Relaxed structures from a DFT study of the gas-phase ligand exchange HfI4 + AlH(CH3)2 → HfHI3 + Al(CH3)2I

They can include metastable forms and fragments. Learned potentials proposed many of the starting structures.

An intermediate (1 Al, 2 C, 7 H, 1 Hf and 4 I atoms, singlet), relaxed in ωB97X-D3(BJ):
15
pbc="F F F"
Hf -1.703 -1.82 0.057
I -3.835 -2.766 1.364
I -2.638 -1.396 -2.385
I -1.512 0.311 1.835
I 0.045 -3.799 0.254
Al 0.462 0.568 0.049
C 2.122 0.166 0.976
H 2.955 0.044 0.262
H 2.045 -0.768 1.556
H 2.405 0.972 1.673
C 0.016 2.092 -1.073
H 0.132 3.045 -0.53
H -1.024 2.037 -1.434
H 0.672 2.138 -1.959
H -0.139 -0.823 -0.644
